Relaxed structures: P213 CoSi(111) on P42/nmc ZrO2(101)

2 cells of CoSi(111) on 3 of ZrO2(101), with [10-1] along [10-1]; the film is strained by +2.2% and +0.6% in the plane and −0.8% along its normal. The learned potential PET-MAD placed the film on the substrate, for up to three pairs of terminations. DFT then relaxed up to 6 Å on each side of the interface, with the rest of the substrate held and the rest of the film rigid, and the same atoms of each slab alone.

The interface (40 Co, 84 O, 40 Si and 42 Zr atoms), relaxed in r2SCAN+rVV10:
206
Lattice="0 6.3232 0 -10.7875 0 0 0 0 46.08" pbc="T T F"
O -9.009 5.756 6.691
O -5.413 5.756 6.691
O -1.818 5.756 6.691
O -10.786 2.259 6.906
O -7.19 2.259 6.906
O -3.594 2.259 6.906
Zr -8.994 1.315 7.52
Zr -5.399 1.315 7.52
Zr -1.803 1.315 7.52
Zr -10.769 4.576 7.636
Zr -7.173 4.576 7.636
Zr -3.577 4.576 7.636
O -8.983 3.701 8.209
O -5.387 3.701 8.209
O -1.791 3.701 8.209
O -7.2 0.112 8.468
O -3.604 0.112 8.468
O -0.009 0.112 8.468
O -8.995 1.537 9.604
O -5.399 1.537 9.604
O -1.803 1.537 9.604
O -10.783 4.298 9.872
O -7.187 4.298 9.872
O -3.591 4.298 9.872
Zr -10.786 0.289 10.519
Zr -7.19 0.289 10.519
Zr -3.594 0.289 10.519
Zr -8.988 3.415 10.465
Zr -5.392 3.415 10.465
Zr -1.796 3.415 10.465
O -8.988 5.743 11.091
O -5.393 5.743 11.091
O -1.797 5.743 11.091
O -7.193 2.171 11.371
O -3.597 2.171 11.371
O -0.001 2.171 11.371
O -8.99 3.611 12.554
O -5.394 3.611 12.554
O -1.798 3.611 12.554
O -7.192 0.022 12.849
O -3.596 0.022 12.849
O 0 0.022 12.849
Zr -7.192 2.328 13.441
Zr -3.596 2.328 13.441
Zr 0 2.328 13.441
Zr -8.99 5.489 13.441
Zr -5.394 5.489 13.441
Zr -1.798 5.489 13.441
O -8.99 1.471 14.033
O -5.394 1.471 14.033
O -1.798 1.471 14.033
O -7.192 4.206 14.328
O -3.596 4.206 14.328
O 0 4.206 14.328
O -8.99 5.655 15.512
O -5.394 5.655 15.512
O -1.798 5.655 15.512
O -7.192 2.067 15.807
O -3.596 2.067 15.807
O 0 2.067 15.807
Zr -8.99 1.211 16.399
Zr -5.394 1.211 16.399
Zr -1.798 1.211 16.399
Zr -7.192 4.372 16.399
Zr -3.596 4.372 16.399
Zr 0 4.372 16.399
O -8.99 3.516 16.991
O -5.394 3.516 16.991
O -1.798 3.516 16.991
O -7.192 6.251 17.286
O -3.596 6.251 17.286
O 0 6.251 17.286
O -8.99 1.377 18.47
O -5.394 1.377 18.47
O -1.798 1.377 18.47
O -7.192 4.112 18.765
O -3.596 4.112 18.765
O 0 4.112 18.765
Zr -7.192 0.094 19.357
Zr -3.596 0.094 19.357
Zr 0 0.094 19.357
Zr -8.99 3.256 19.357
Zr -5.394 3.256 19.357
Zr -1.798 3.256 19.357
O -8.99 5.561 19.949
O -5.394 5.561 19.949
O -1.798 5.561 19.949
O -7.192 1.973 20.244
O -3.596 1.973 20.244
O 0 1.973 20.244
O -8.991 3.413 21.43
O -5.385 3.414 21.428
O -1.807 3.417 21.429
O -10.785 6.18 21.714
O -7.192 6.168 21.709
O -3.599 6.173 21.714
Zr -7.187 2.139 22.321
Zr -3.599 2.147 22.328
Zr 0 2.147 22.321
Zr -8.992 5.303 22.289
Zr -5.394 5.304 22.294
Zr -1.797 5.309 22.301
O -8.976 1.287 22.939
O -5.402 1.275 22.932
O -1.801 1.274 22.923
O -7.175 4.034 23.169
O -0.018 4.049 23.16
O -3.598 4.055 23.177
O -8.993 5.442 24.333
O -5.402 5.46 24.367
O -1.792 5.455 24.379
O -3.602 1.925 24.609
O -0.001 1.937 24.58
O -7.182 1.939 24.67
Zr -9.011 1.047 25.244
Zr -7.191 4.211 25.222
Zr -0.005 4.231 25.218
Zr -3.587 4.255 25.227
Zr -5.386 1.029 25.259
Zr -1.774 1.071 25.25
O -9.017 3.315 25.835
O -5.357 3.319 25.839
O -1.805 3.262 25.822
O -7.256 6.116 25.998
O -10.729 6.173 25.996
O -3.6 6.194 25.989
Co -1.428 2.912 27.739
Co -9.419 2.973 27.74
Co -10.753 0.482 27.803
Co -5.344 3.638 27.771
Co -6.819 6.048 27.832
Co -4.035 6.132 27.832
Si -5.654 1.499 28.439
Si -2.048 0.641 28.468
Si -8.506 1.084 28.456
Si -7.448 3.77 28.459
Si -3.098 4.228 28.479
Si -0.261 4.66 28.467
Co -3.602 2.117 29.188
Co -8.992 5.291 29.189
Si -0.005 2.127 29.364
Si -5.405 5.262 29.4
Co -7.074 0.51 30.222
Co -8.626 2.805 30.209
Co -5.891 3.025 30.2
Co -1.67 3.666 30.212
Co -3.24 5.971 30.235
Co -0.502 6.189 30.225
Si -9.232 0.556 30.962
Si -4.855 1.116 30.965
Si -2.127 1.52 30.968
Si -3.832 3.71 30.969
Si -10.241 4.28 30.962
Si -7.527 4.684 30.961
Co -0.005 2.12 31.671
Co -5.403 5.279 31.684
Si -7.199 2.117 31.884
Si -1.803 5.271 31.888
Co -3.457 0.522 32.713
Co -5.037 2.783 32.709
Co -2.318 3.043 32.706
Co -8.849 3.685 32.709
Co -10.43 5.947 32.713
Co -7.712 6.205 32.706
Si -5.627 0.54 33.468
Si -1.256 1.126 33.466
Si -9.329 1.522 33.461
Si -0.233 3.702 33.468
Si -6.65 4.288 33.466
Si -3.936 4.684 33.461
Co -7.199 2.119 34.166
Co -1.805 5.281 34.166
Si -3.606 2.115 34.399
Si -8.999 5.277 34.399
Co -10.659 0.527 35.199
Co -1.433 2.788 35.201
Co -9.509 3.03 35.193
Co -5.265 3.688 35.199
Co -6.827 5.95 35.201
Co -4.115 6.192 35.193
Si -2.031 0.549 35.957
Si -8.452 1.121 35.953
Si -5.733 1.517 35.957
Si -7.424 3.711 35.957
Si -3.058 4.282 35.953
Si -0.339 4.679 35.957
Co -3.604 2.118 36.668
Co -8.998 5.28 36.668
Si -0.007 2.115 36.855
Si -5.401 5.277 36.855
Co -7.126 0.56 37.717
Co -8.567 2.827 37.716
Co -5.912 2.954 37.727
Co -1.732 3.722 37.717
Co -3.173 5.989 37.716
Co -0.518 6.115 37.727
Si -9.265 0.598 38.484
Si -4.876 1.058 38.483
Si -2.079 1.527 38.474
Si -3.871 3.759 38.484
Si -10.27 4.219 38.483
Si -7.472 4.689 38.474
Co -0.009 2.117 38.97
Co -5.403 5.279 38.97
Si -7.218 2.109 39.448
Si -1.824 5.271 39.448

The strained slab of P213 CoSi(111) alone (40 Co and 40 Si atoms), relaxed in r2SCAN+rVV10:
80
Lattice="0 6.3232 0 -10.7875 0 0 0 0 25.6" pbc="T T F"
Co -10.697 0.619 7.008
Co -1.326 2.775 7.009
Co -9.568 2.934 7.009
Co -5.303 3.78 7.008
Co -6.72 5.937 7.009
Co -4.174 6.096 7.009
Si -2.094 0.559 7.42
Si -8.42 1.058 7.421
Si -5.686 1.561 7.408
Si -7.488 3.721 7.42
Si -3.027 4.22 7.421
Si -0.292 4.723 7.408
Co -3.604 2.112 8.249
Co -8.997 5.273 8.249
Si -0.006 2.104 8.613
Si -5.4 5.266 8.613
Co -7.11 0.534 9.334
Co -8.586 2.822 9.337
Co -5.903 2.971 9.326
Co -1.716 3.696 9.334
Co -3.192 5.983 9.337
Co -0.509 6.133 9.326
Si -9.24 0.535 10.06
Si -4.844 1.107 10.058
Si -2.135 1.528 10.059
Si -3.846 3.696 10.06
Si -10.238 4.269 10.058
Si -7.529 4.69 10.059
Co -0.008 2.113 10.826
Co -5.402 5.275 10.826
Si -7.199 2.106 11.008
Si -1.806 5.268 11.008
Co -3.46 0.522 11.831
Co -5.033 2.777 11.832
Co -2.324 3.032 11.828
Co -8.853 3.683 11.831
Co -10.427 5.939 11.832
Co -7.717 6.194 11.828
Si -5.629 0.534 12.591
Si -1.258 1.12 12.588
Si -9.331 1.516 12.583
Si -0.235 3.695 12.591
Si -6.652 4.281 12.588
Si -3.937 4.677 12.583
Co -7.2 2.113 13.289
Co -1.806 5.275 13.289
Si -3.607 2.109 13.521
Si -9.001 5.27 13.521
Co -10.661 0.52 14.322
Co -1.435 2.782 14.323
Co -9.51 3.024 14.316
Co -5.267 3.682 14.322
Co -6.829 5.944 14.323
Co -4.117 6.185 14.316
Si -2.032 0.543 15.08
Si -8.454 1.114 15.076
Si -5.735 1.511 15.079
Si -7.426 3.704 15.08
Si -3.06 4.276 15.076
Si -0.341 4.672 15.079
Co -3.606 2.112 15.791
Co -9 5.273 15.791
Si -0.008 2.108 15.977
Si -5.402 5.27 15.977
Co -7.128 0.554 16.84
Co -8.569 2.821 16.838
Co -5.914 2.947 16.85
Co -1.734 3.715 16.84
Co -3.175 5.982 16.838
Co -0.52 6.109 16.85
Si -9.266 0.591 17.607
Si -4.878 1.051 17.606
Si -2.08 1.521 17.597
Si -3.873 3.753 17.607
Si -10.272 4.213 17.606
Si -7.474 4.682 17.597
Co -0.011 2.111 18.093
Co -5.405 5.273 18.093
Si -7.22 2.103 18.571
Si -1.826 5.264 18.571

The interface (40 Co, 84 O, 40 Si and 42 Zr atoms), relaxed in r2SCAN+rVV10:
206
Lattice="0 6.3232 0 -10.7875 0 0 0 0 46.08" pbc="T T F"
O -9.009 5.756 6.704
O -5.413 5.756 6.704
O -1.818 5.756 6.704
O -10.786 2.259 6.92
O -7.19 2.259 6.92
O -3.594 2.259 6.92
Zr -8.994 1.315 7.533
Zr -5.399 1.315 7.533
Zr -1.803 1.315 7.533
Zr -10.769 4.576 7.65
Zr -7.173 4.576 7.65
Zr -3.577 4.576 7.65
O -8.983 3.701 8.222
O -5.387 3.701 8.222
O -1.791 3.701 8.222
O -7.2 0.112 8.481
O -3.604 0.112 8.481
O -0.009 0.112 8.481
O -8.995 1.537 9.618
O -5.399 1.537 9.618
O -1.803 1.537 9.618
O -10.783 4.298 9.886
O -7.187 4.298 9.886
O -3.591 4.298 9.886
Zr -10.786 0.289 10.533
Zr -7.19 0.289 10.533
Zr -3.594 0.289 10.533
Zr -8.988 3.415 10.478
Zr -5.392 3.415 10.478
Zr -1.796 3.415 10.478
O -8.988 5.743 11.105
O -5.393 5.743 11.105
O -1.797 5.743 11.105
O -7.193 2.171 11.384
O -3.597 2.171 11.384
O -0.001 2.171 11.384
O -8.99 3.611 12.568
O -5.394 3.611 12.568
O -1.798 3.611 12.568
O -7.192 0.022 12.863
O -3.596 0.022 12.863
O 0 0.022 12.863
Zr -7.192 2.328 13.455
Zr -3.596 2.328 13.455
Zr 0 2.328 13.455
Zr -8.99 5.489 13.455
Zr -5.394 5.489 13.455
Zr -1.798 5.489 13.455
O -8.99 1.471 14.047
O -5.394 1.471 14.047
O -1.798 1.471 14.047
O -7.192 4.206 14.341
O -3.596 4.206 14.341
O 0 4.206 14.341
O -8.99 5.655 15.525
O -5.394 5.655 15.525
O -1.798 5.655 15.525
O -7.192 2.067 15.82
O -3.596 2.067 15.82
O 0 2.067 15.82
Zr -8.99 1.211 16.412
Zr -5.394 1.211 16.412
Zr -1.798 1.211 16.412
Zr -7.192 4.372 16.412
Zr -3.596 4.372 16.412
Zr 0 4.372 16.412
O -8.99 3.516 17.004
O -5.394 3.516 17.004
O -1.798 3.516 17.004
O -7.192 6.251 17.299
O -3.596 6.251 17.299
O 0 6.251 17.299
O -8.99 1.377 18.483
O -5.394 1.377 18.483
O -1.798 1.377 18.483
O -7.192 4.112 18.778
O -3.596 4.112 18.778
O 0 4.112 18.778
Zr -7.192 0.094 19.37
Zr -3.596 0.094 19.37
Zr 0 0.094 19.37
Zr -8.99 3.256 19.37
Zr -5.394 3.256 19.37
Zr -1.798 3.256 19.37
O -8.99 5.561 19.962
O -5.394 5.561 19.962
O -1.798 5.561 19.962
O -7.192 1.973 20.257
O -3.596 1.973 20.257
O 0 1.973 20.257
O -5.37 3.395 21.443
O -1.829 3.436 21.437
O -9.013 3.464 21.438
O -7.136 6.122 21.723
O -0.042 6.153 21.724
O -3.605 6.167 21.791
Zr -7.209 2.115 22.312
Zr -10.73 2.151 22.301
Zr -5.396 5.249 22.313
Zr -1.791 5.295 22.331
Zr -3.588 2.084 22.35
Zr -8.986 5.369 22.37
O -8.97 1.214 22.624
O -5.425 1.304 23.036
O -1.753 1.343 22.965
O -7.204 3.992 23.194
O -0.028 4.073 23.181
O -3.602 3.937 23.262
O -5.393 5.376 24.396
O -1.876 5.522 24.435
O -8.968 5.58 24.436
O -10.567 1.877 24.645
O -3.588 1.707 24.778
O -7.337 1.808 24.77
Zr -7.083 4.22 25.228
Zr -0.09 4.318 25.182
Zr -5.519 0.977 25.293
Zr -1.58 1.136 25.26
Zr -3.603 4.037 25.294
Zr -9.01 1.002 25.75
O -1.758 3.277 25.651
O -8.99 3.474 25.846
O -5.412 3.143 25.913
O -0.077 6.096 26.174
O -7.047 5.941 26.316
O -3.908 5.842 26.444
Si -3.501 0.879 27.44
Si -9.025 3.78 27.517
Co -5.208 2.426 27.84
Co -10.619 5.509 28.016
Co -6.951 4.806 28.093
Co -4.082 4.906 28.247
Co -1.507 1.433 28.25
Co -9.478 1.709 28.273
Si -0.352 3.35 28.726
Si -5.696 0.289 28.828
Si -7.403 2.441 28.757
Si -3.028 3.015 28.782
Si -2.006 5.57 28.895
Si -8.514 6.159 28.889
Co -3.61 0.86 29.664
Co -9.008 4.012 29.711
Si -5.474 4.012 29.73
Si -0.034 0.79 29.825
Co -5.929 1.796 30.534
Co -1.699 2.404 30.635
Co -0.521 4.883 30.572
Co -7.064 5.593 30.617
Co -8.607 1.516 30.674
Co -3.237 4.687 30.656
Si -2.135 0.236 31.378
Si -3.852 2.45 31.379
Si -10.269 2.981 31.368
Si -7.528 3.408 31.374
Si -9.231 5.602 31.404
Si -4.875 6.183 31.37
Co -5.414 4.008 32.04
Co -0.021 0.828 32.086
Si -7.185 0.84 32.296
Si -1.807 3.993 32.295
Co -5.045 1.508 33.133
Co -2.323 1.746 33.126
Co -8.873 2.419 33.128
Co -10.438 4.67 33.133
Co -7.717 4.908 33.126
Co -3.48 5.581 33.128
Si -9.341 0.242 33.879
Si -0.245 2.422 33.886
Si -6.662 3.008 33.884
Si -3.948 3.404 33.879
Si -5.639 5.583 33.886
Si -1.268 6.169 33.884
Co -7.212 0.839 34.564
Co -1.818 4 34.564
Si -3.618 0.835 34.819
Si -9.012 3.997 34.819
Co -1.446 1.505 35.607
Co -9.523 1.751 35.599
Co -5.274 2.411 35.604
Co -6.839 4.667 35.607
Co -4.129 4.913 35.599
Co -10.667 5.572 35.604
Si -5.76 0.241 36.396
Si -7.433 2.417 36.394
Si -3.062 3.013 36.394
Si -0.366 3.403 36.396
Si -2.039 5.578 36.394
Si -8.456 6.174 36.394
Co -3.617 0.836 37.068
Co -9.011 3.998 37.068
Si -0.02 0.835 37.276
Si -5.414 3.996 37.276
Co -8.622 1.549 38.092
Co -5.897 1.716 38.098
Co -1.725 2.399 38.093
Co -3.229 4.71 38.092
Co -0.503 4.877 38.098
Co -7.119 5.561 38.093
Si -2.076 0.193 38.873
Si -3.845 2.524 38.881
Si -10.339 2.953 38.877
Si -7.469 3.355 38.873
Si -9.239 5.686 38.881
Si -4.946 6.114 38.877
Co -0.024 0.837 39.394
Co -5.418 3.999 39.394

The strained slab of P213 CoSi(111) alone (40 Co and 40 Si atoms), relaxed in r2SCAN+rVV10:
80
Lattice="0 6.3232 0 -10.7875 0 0 0 0 25.6" pbc="T T F"
Si -3.613 0.842 6.764
Si -9.007 4.003 6.764
Co -1.432 1.483 7.629
Co -9.561 1.769 7.616
Co -5.243 2.44 7.622
Co -6.826 4.644 7.629
Co -4.167 4.931 7.616
Co -10.636 5.602 7.622
Si -5.734 0.273 8.118
Si -7.46 2.436 8.125
Si -3.041 2.999 8.129
Si -0.34 3.434 8.118
Si -2.067 5.598 8.125
Si -8.435 6.161 8.129
Co -3.615 0.854 9.043
Co -9.008 4.015 9.043
Si -0.014 0.836 9.243
Si -5.408 3.998 9.243
Co -8.614 1.536 10.004
Co -5.914 1.731 9.999
Co -1.7 2.418 10.007
Co -3.221 4.697 10.004
Co -0.52 4.892 9.999
Co -7.094 5.579 10.007
Si -2.135 0.241 10.76
Si -3.842 2.447 10.764
Si -10.264 3.003 10.759
Si -7.529 3.402 10.76
Si -9.236 5.609 10.764
Si -4.871 6.165 10.759
Co -0.014 0.845 11.475
Co -5.408 4.007 11.475
Si -7.21 0.842 11.681
Si -1.817 4.003 11.681
Co -5.043 1.516 12.52
Co -2.321 1.754 12.514
Co -8.872 2.427 12.516
Co -10.437 4.677 12.52
Co -7.715 4.915 12.514
Co -3.478 5.588 12.516
Si -9.34 0.249 13.266
Si -0.243 2.429 13.273
Si -6.66 3.015 13.271
Si -3.946 3.411 13.266
Si -5.637 5.59 13.273
Si -1.267 6.177 13.271
Co -7.21 0.846 13.951
Co -1.816 4.008 13.951
Si -3.616 0.842 14.207
Si -9.01 4.004 14.207
Co -1.444 1.512 14.995
Co -9.521 1.759 14.987
Co -5.272 2.418 14.992
Co -6.838 4.674 14.995
Co -4.128 4.92 14.987
Co -10.666 5.58 14.992
Si -5.758 0.248 15.783
Si -7.431 2.424 15.782
Si -3.061 3.02 15.781
Si -0.364 3.41 15.783
Si -2.037 5.585 15.782
Si -8.454 6.181 15.781
Co -3.615 0.843 16.455
Co -9.009 4.005 16.455
Si -0.019 0.842 16.663
Si -5.412 4.003 16.663
Co -8.621 1.556 17.479
Co -5.895 1.723 17.485
Co -1.723 2.406 17.481
Co -3.227 4.718 17.479
Co -0.502 4.885 17.485
Co -7.117 5.568 17.481
Si -2.074 0.2 18.26
Si -3.843 2.531 18.268
Si -10.338 2.96 18.264
Si -7.468 3.362 18.26
Si -9.237 5.693 18.268
Si -4.944 6.121 18.264
Co -0.022 0.845 18.782
Co -5.416 4.006 18.782
